Relaxed structures from a DFT study of Ir(CH2CCH2) adsorbed on Ir(111)

They can include metastable forms and reference structures, such as a clean host or a free molecule. Learned potentials proposed many of the starting structures, and made any amorphous part.

A slab (C3H4Ir97), relaxed in rev-vdW-DF2 with the first 64 atoms held:
104
Lattice="10.9144 0 0 -5.4572 9.4522 0 0 0 27.5" pbc="T T F"
Ir 1.364 0.788 6
Ir 4.093 0.788 6
Ir 6.822 0.788 6
Ir 9.55 0.788 6
Ir 0 3.151 6
Ir 2.729 3.151 6
Ir 5.457 3.151 6
Ir 8.186 3.151 6
Ir -1.364 5.514 6
Ir 1.364 5.514 6
Ir 4.093 5.514 6
Ir 6.822 5.514 6
Ir -2.729 7.877 6
Ir 0 7.877 6
Ir 2.729 7.877 6
Ir 5.457 7.877 6
Ir 0 0 8.228
Ir 2.729 0 8.228
Ir 5.457 0 8.228
Ir 8.186 0 8.228
Ir -1.364 2.363 8.228
Ir 1.364 2.363 8.228
Ir 4.093 2.363 8.228
Ir 6.822 2.363 8.228
Ir -2.729 4.726 8.228
Ir 0 4.726 8.228
Ir 2.729 4.726 8.228
Ir 5.457 4.726 8.228
Ir -4.093 7.089 8.228
Ir -1.364 7.089 8.228
Ir 1.364 7.089 8.228
Ir 4.093 7.089 8.228
Ir 0 1.575 10.456
Ir 2.729 1.575 10.456
Ir 5.457 1.575 10.456
Ir 8.186 1.575 10.456
Ir -1.364 3.938 10.456
Ir 1.364 3.938 10.456
Ir 4.093 3.938 10.456
Ir 6.822 3.938 10.456
Ir -2.729 6.301 10.456
Ir 0 6.301 10.456
Ir 2.729 6.301 10.456
Ir 5.457 6.301 10.456
Ir -4.093 8.665 10.456
Ir -1.364 8.665 10.456
Ir 1.364 8.665 10.456
Ir 4.093 8.665 10.456
Ir 1.364 0.788 12.684
Ir 4.093 0.788 12.684
Ir 6.822 0.788 12.684
Ir 9.55 0.788 12.684
Ir 0 3.151 12.684
Ir 2.729 3.151 12.684
Ir 5.457 3.151 12.684
Ir 8.186 3.151 12.684
Ir -1.364 5.514 12.684
Ir 1.364 5.514 12.684
Ir 4.093 5.514 12.684
Ir 6.822 5.514 12.684
Ir -2.729 7.877 12.684
Ir 0 7.877 12.684
Ir 2.729 7.877 12.684
Ir 5.457 7.877 12.684
Ir -1.362 2.358 14.9
Ir 1.362 2.368 14.899
Ir 4.09 2.368 14.883
Ir 6.826 2.36 14.895
Ir -2.728 4.738 14.905
Ir 0 4.732 14.895
Ir 2.724 4.735 14.909
Ir 5.459 4.731 14.898
Ir -1.371 7.084 14.911
Ir 1.381 7.084 14.912
Ir 4.099 7.083 14.931
Ir 6.816 7.091 14.902
Ir -2.738 9.445 14.902
Ir 0.007 9.445 14.9
Ir 2.761 9.429 14.929
Ir 5.456 9.438 14.918
Ir -0.013 1.614 17.083
Ir 2.743 1.592 17.067
Ir 5.451 1.58 17.074
Ir 8.182 1.595 17.087
Ir -1.367 3.949 17.084
Ir 1.351 3.939 17.084
Ir 4.1 3.917 17.067
Ir 6.826 3.914 17.074
Ir 5.426 6.187 17.092
Ir -2.749 6.316 17.143
Ir -0.021 6.296 17.083
Ir -1.354 8.675 17.075
Ir 1.336 8.682 17.072
Ir -4.024 8.77 17.105
Ir 2.692 6.293 17.188
Ir 4.049 8.691 17.302
Ir 5.938 7.631 19.071
C 2.978 6.781 19.238
C 3.867 7.973 19.208
H 3.421 5.909 19.749
H 2.009 7.023 19.704
H 10.201 0.197 20.34
C 4.53 8.576 20.329
H 4.393 8.115 21.318

A slab (C3H4Ir97), relaxed in rev-vdW-DF2 with the first 64 atoms held:
104
Lattice="10.9144 0 0 -5.4572 9.4522 0 0 0 27.5" pbc="T T F"
Ir 1.364 0.788 6
Ir 4.093 0.788 6
Ir 6.822 0.788 6
Ir 9.55 0.788 6
Ir 0 3.151 6
Ir 2.729 3.151 6
Ir 5.457 3.151 6
Ir 8.186 3.151 6
Ir -1.364 5.514 6
Ir 1.364 5.514 6
Ir 4.093 5.514 6
Ir 6.822 5.514 6
Ir -2.729 7.877 6
Ir 0 7.877 6
Ir 2.729 7.877 6
Ir 5.457 7.877 6
Ir 0 0 8.228
Ir 2.729 0 8.228
Ir 5.457 0 8.228
Ir 8.186 0 8.228
Ir -1.364 2.363 8.228
Ir 1.364 2.363 8.228
Ir 4.093 2.363 8.228
Ir 6.822 2.363 8.228
Ir -2.729 4.726 8.228
Ir 0 4.726 8.228
Ir 2.729 4.726 8.228
Ir 5.457 4.726 8.228
Ir -4.093 7.089 8.228
Ir -1.364 7.089 8.228
Ir 1.364 7.089 8.228
Ir 4.093 7.089 8.228
Ir 0 1.575 10.456
Ir 2.729 1.575 10.456
Ir 5.457 1.575 10.456
Ir 8.186 1.575 10.456
Ir -1.364 3.938 10.456
Ir 1.364 3.938 10.456
Ir 4.093 3.938 10.456
Ir 6.822 3.938 10.456
Ir -2.729 6.301 10.456
Ir 0 6.301 10.456
Ir 2.729 6.301 10.456
Ir 5.457 6.301 10.456
Ir -4.093 8.665 10.456
Ir -1.364 8.665 10.456
Ir 1.364 8.665 10.456
Ir 4.093 8.665 10.456
Ir 1.364 0.788 12.684
Ir 4.093 0.788 12.684
Ir 6.822 0.788 12.684
Ir 9.55 0.788 12.684
Ir 0 3.151 12.684
Ir 2.729 3.151 12.684
Ir 5.457 3.151 12.684
Ir 8.186 3.151 12.684
Ir -1.364 5.514 12.684
Ir 1.364 5.514 12.684
Ir 4.093 5.514 12.684
Ir 6.822 5.514 12.684
Ir -2.729 7.877 12.684
Ir 0 7.877 12.684
Ir 2.729 7.877 12.684
Ir 5.457 7.877 12.684
Ir -1.359 2.36 14.903
Ir 1.367 2.368 14.901
Ir 4.091 2.364 14.89
Ir 6.829 2.358 14.895
Ir -2.722 4.731 14.9
Ir 0.009 4.732 14.896
Ir 2.731 4.739 14.913
Ir 5.465 4.727 14.897
Ir -4.085 7.087 14.895
Ir -1.364 7.085 14.913
Ir 1.386 7.082 14.919
Ir 4.101 7.085 14.925
Ir -2.734 9.436 14.914
Ir 0.007 9.442 14.899
Ir 2.745 9.437 14.902
Ir 5.461 9.437 14.927
Ir 0.005 1.615 17.085
Ir 2.743 1.583 17.073
Ir 5.463 1.573 17.078
Ir 8.194 1.578 17.081
Ir -1.359 3.947 17.085
Ir 1.37 3.944 17.087
Ir 4.111 3.921 17.066
Ir 6.838 3.899 17.074
Ir 5.455 6.207 17.06
Ir 0 6.296 17.092
Ir -1.331 8.669 17.085
Ir 1.355 8.678 17.072
Ir -4.061 8.762 17.135
Ir -2.702 6.29 17.162
Ir 2.733 6.304 17.217
Ir 4.079 8.688 17.211
Ir 6.37 7.356 19.071
C 4.266 7.931 19.118
C 3.268 6.822 19.224
H 3.637 5.915 19.73
H 2.353 7.183 19.723
H 10.762 0.088 20.2
C 5.002 8.487 20.218
H 4.791 8.085 21.22

A slab (C3H4Ir97), relaxed in rev-vdW-DF2 with the first 64 atoms held:
104
Lattice="10.9144 0 0 -5.4572 9.4522 0 0 0 27.5" pbc="T T F"
Ir 1.364 0.788 6
Ir 4.093 0.788 6
Ir 6.822 0.788 6
Ir 9.55 0.788 6
Ir 0 3.151 6
Ir 2.729 3.151 6
Ir 5.457 3.151 6
Ir 8.186 3.151 6
Ir -1.364 5.514 6
Ir 1.364 5.514 6
Ir 4.093 5.514 6
Ir 6.822 5.514 6
Ir -2.729 7.877 6
Ir 0 7.877 6
Ir 2.729 7.877 6
Ir 5.457 7.877 6
Ir 0 0 8.228
Ir 2.729 0 8.228
Ir 5.457 0 8.228
Ir 8.186 0 8.228
Ir -1.364 2.363 8.228
Ir 1.364 2.363 8.228
Ir 4.093 2.363 8.228
Ir 6.822 2.363 8.228
Ir -2.729 4.726 8.228
Ir 0 4.726 8.228
Ir 2.729 4.726 8.228
Ir 5.457 4.726 8.228
Ir -4.093 7.089 8.228
Ir -1.364 7.089 8.228
Ir 1.364 7.089 8.228
Ir 4.093 7.089 8.228
Ir 0 1.575 10.456
Ir 2.729 1.575 10.456
Ir 5.457 1.575 10.456
Ir 8.186 1.575 10.456
Ir -1.364 3.938 10.456
Ir 1.364 3.938 10.456
Ir 4.093 3.938 10.456
Ir 6.822 3.938 10.456
Ir -2.729 6.301 10.456
Ir 0 6.301 10.456
Ir 2.729 6.301 10.456
Ir 5.457 6.301 10.456
Ir -4.093 8.665 10.456
Ir -1.364 8.665 10.456
Ir 1.364 8.665 10.456
Ir 4.093 8.665 10.456
Ir 1.364 0.788 12.684
Ir 4.093 0.788 12.684
Ir 6.822 0.788 12.684
Ir 9.55 0.788 12.684
Ir 0 3.151 12.684
Ir 2.729 3.151 12.684
Ir 5.457 3.151 12.684
Ir 8.186 3.151 12.684
Ir -1.364 5.514 12.684
Ir 1.364 5.514 12.684
Ir 4.093 5.514 12.684
Ir 6.822 5.514 12.684
Ir -2.729 7.877 12.684
Ir 0 7.877 12.684
Ir 2.729 7.877 12.684
Ir 5.457 7.877 12.684
Ir 8.191 0.001 14.898
Ir -1.339 2.346 14.919
Ir 1.362 2.338 14.92
Ir 4.093 2.352 14.9
Ir 6.83 2.351 14.893
Ir -2.718 4.722 14.897
Ir 0.003 4.72 14.894
Ir 2.734 4.722 14.89
Ir 5.469 4.725 14.893
Ir -4.084 7.104 14.915
Ir -1.369 7.104 14.907
Ir 1.369 7.086 14.893
Ir 4.106 7.091 14.886
Ir -2.74 9.445 14.921
Ir -0.013 9.443 14.916
Ir -5.441 9.451 14.926
Ir 5.489 1.58 17.106
Ir 8.197 1.569 17.082
Ir 2.769 1.701 17.083
Ir -1.351 3.932 17.08
Ir 6.84 3.921 17.078
Ir 1.372 3.962 17.066
Ir 4.118 3.964 17.074
Ir -2.703 6.257 17.069
Ir 0.01 6.293 17.077
Ir 2.739 6.292 17.078
Ir 5.457 6.267 17.061
Ir 4.061 8.643 17.063
Ir 1.396 8.653 17.087
Ir 0.023 1.563 17.214
Ir -1.286 8.603 17.173
Ir -4.144 8.584 17.268
Ir 3.383 0.491 19.104
C 1.457 0.086 19.303
C 0.454 1.186 19.294
C -4.392 8.168 19.417
H 0.827 2.133 19.707
H -3.666 7.418 19.739
H 5.485 7.947 19.7
H -0.489 0.892 19.783

A slab (C3H4Ir97), relaxed in rev-vdW-DF2 with the first 64 atoms held:
104
Lattice="10.9144 0 0 -5.4572 9.4522 0 0 0 27.5" pbc="T T F"
Ir 1.364 0.788 6
Ir 4.093 0.788 6
Ir 6.822 0.788 6
Ir 9.55 0.788 6
Ir 0 3.151 6
Ir 2.729 3.151 6
Ir 5.457 3.151 6
Ir 8.186 3.151 6
Ir -1.364 5.514 6
Ir 1.364 5.514 6
Ir 4.093 5.514 6
Ir 6.822 5.514 6
Ir -2.729 7.877 6
Ir 0 7.877 6
Ir 2.729 7.877 6
Ir 5.457 7.877 6
Ir 0 0 8.228
Ir 2.729 0 8.228
Ir 5.457 0 8.228
Ir 8.186 0 8.228
Ir -1.364 2.363 8.228
Ir 1.364 2.363 8.228
Ir 4.093 2.363 8.228
Ir 6.822 2.363 8.228
Ir -2.729 4.726 8.228
Ir 0 4.726 8.228
Ir 2.729 4.726 8.228
Ir 5.457 4.726 8.228
Ir -4.093 7.089 8.228
Ir -1.364 7.089 8.228
Ir 1.364 7.089 8.228
Ir 4.093 7.089 8.228
Ir 0 1.575 10.456
Ir 2.729 1.575 10.456
Ir 5.457 1.575 10.456
Ir 8.186 1.575 10.456
Ir -1.364 3.938 10.456
Ir 1.364 3.938 10.456
Ir 4.093 3.938 10.456
Ir 6.822 3.938 10.456
Ir -2.729 6.301 10.456
Ir 0 6.301 10.456
Ir 2.729 6.301 10.456
Ir 5.457 6.301 10.456
Ir -4.093 8.665 10.456
Ir -1.364 8.665 10.456
Ir 1.364 8.665 10.456
Ir 4.093 8.665 10.456
Ir 1.364 0.788 12.684
Ir 4.093 0.788 12.684
Ir 6.822 0.788 12.684
Ir 9.55 0.788 12.684
Ir 0 3.151 12.684
Ir 2.729 3.151 12.684
Ir 5.457 3.151 12.684
Ir 8.186 3.151 12.684
Ir -1.364 5.514 12.684
Ir 1.364 5.514 12.684
Ir 4.093 5.514 12.684
Ir 6.822 5.514 12.684
Ir -2.729 7.877 12.684
Ir 0 7.877 12.684
Ir 2.729 7.877 12.684
Ir 5.457 7.877 12.684
Ir 5.455 0.001 14.896
Ir 9.554 2.349 14.895
Ir 1.349 2.352 14.938
Ir 4.079 2.358 14.906
Ir 6.824 2.352 14.886
Ir -2.721 4.72 14.893
Ir 0.016 4.727 14.9
Ir 2.731 4.734 14.907
Ir 5.456 4.729 14.887
Ir -4.088 7.093 14.897
Ir -1.347 7.086 14.893
Ir 1.381 7.088 14.918
Ir 4.088 7.095 14.924
Ir -5.452 9.45 14.903
Ir -2.738 9.444 14.914
Ir 2.731 9.436 14.919
Ir 2.744 1.58 17.096
Ir 5.46 1.585 17.074
Ir 8.169 1.611 17.067
Ir -1.343 3.926 17.079
Ir 4.109 3.935 17.084
Ir 6.833 3.925 17.077
Ir 1.384 3.965 17.091
Ir 5.52 6.24 17.059
Ir -2.691 6.265 17.075
Ir 0.003 6.279 17.082
Ir -3.979 8.596 17.136
Ir -1.345 8.656 17.075
Ir 1.322 8.68 17.149
Ir 4.036 8.662 17.127
Ir -0.001 1.614 17.166
Ir 2.805 6.295 17.264
C 3.162 7.669 18.828
Ir -5.303 9.262 19.059
C 1.87 8.33 19.153
H 1.139 7.673 19.645
H 1.98 9.276 19.71
C 4.295 7.831 19.791
H 4.951 6.947 19.898
H 3.952 8.197 20.78

A slab (C3H4Ir97), relaxed in rev-vdW-DF2 with the first 64 atoms held:
104
Lattice="10.9144 0 0 -5.4572 9.4522 0 0 0 27.5" pbc="T T F"
Ir 1.364 0.788 6
Ir 4.093 0.788 6
Ir 6.822 0.788 6
Ir 9.55 0.788 6
Ir 0 3.151 6
Ir 2.729 3.151 6
Ir 5.457 3.151 6
Ir 8.186 3.151 6
Ir -1.364 5.514 6
Ir 1.364 5.514 6
Ir 4.093 5.514 6
Ir 6.822 5.514 6
Ir -2.729 7.877 6
Ir 0 7.877 6
Ir 2.729 7.877 6
Ir 5.457 7.877 6
Ir 0 0 8.228
Ir 2.729 0 8.228
Ir 5.457 0 8.228
Ir 8.186 0 8.228
Ir -1.364 2.363 8.228
Ir 1.364 2.363 8.228
Ir 4.093 2.363 8.228
Ir 6.822 2.363 8.228
Ir -2.729 4.726 8.228
Ir 0 4.726 8.228
Ir 2.729 4.726 8.228
Ir 5.457 4.726 8.228
Ir -4.093 7.089 8.228
Ir -1.364 7.089 8.228
Ir 1.364 7.089 8.228
Ir 4.093 7.089 8.228
Ir 0 1.575 10.456
Ir 2.729 1.575 10.456
Ir 5.457 1.575 10.456
Ir 8.186 1.575 10.456
Ir -1.364 3.938 10.456
Ir 1.364 3.938 10.456
Ir 4.093 3.938 10.456
Ir 6.822 3.938 10.456
Ir -2.729 6.301 10.456
Ir 0 6.301 10.456
Ir 2.729 6.301 10.456
Ir 5.457 6.301 10.456
Ir -4.093 8.665 10.456
Ir -1.364 8.665 10.456
Ir 1.364 8.665 10.456
Ir 4.093 8.665 10.456
Ir 1.364 0.788 12.684
Ir 4.093 0.788 12.684
Ir 6.822 0.788 12.684
Ir 9.55 0.788 12.684
Ir 0 3.151 12.684
Ir 2.729 3.151 12.684
Ir 5.457 3.151 12.684
Ir 8.186 3.151 12.684
Ir -1.364 5.514 12.684
Ir 1.364 5.514 12.684
Ir 4.093 5.514 12.684
Ir 6.822 5.514 12.684
Ir -2.729 7.877 12.684
Ir 0 7.877 12.684
Ir 2.729 7.877 12.684
Ir 5.457 7.877 12.684
Ir -1.36 2.361 14.887
Ir 1.378 2.368 14.891
Ir 4.096 2.371 14.909
Ir 6.819 2.367 14.889
Ir 0.02 4.731 14.901
Ir 2.737 4.739 14.926
Ir 5.437 4.721 14.908
Ir 8.181 4.723 14.894
Ir -1.346 7.084 14.913
Ir 1.372 7.083 14.924
Ir 4.071 7.069 14.914
Ir 6.817 7.084 14.897
Ir -2.706 9.448 14.9
Ir 0.015 9.445 14.925
Ir 2.736 9.436 14.899
Ir 5.461 9.444 14.893
Ir 0.015 1.565 17.075
Ir 2.736 1.562 17.075
Ir 5.463 1.6 17.082
Ir 8.205 1.581 17.069
Ir -1.368 3.917 17.069
Ir 1.342 3.884 17.067
Ir 6.837 3.935 17.08
Ir -0.107 6.21 17.114
Ir -2.752 6.293 17.078
Ir 5.494 6.315 17.066
Ir -4.072 8.662 17.08
Ir -1.344 8.656 17.14
Ir 4.127 8.682 17.07
Ir 1.403 8.791 17.123
Ir 4.112 3.922 17.204
Ir 2.768 6.309 17.372
Ir 0.779 7.386 19.039
C 2.997 5.628 19.135
C 3.799 4.411 19.257
H 4.784 4.609 19.715
H 3.292 3.613 19.827
C 2.164 6.335 20.128
H 2.772 7.09 20.668
H 1.679 5.657 20.859
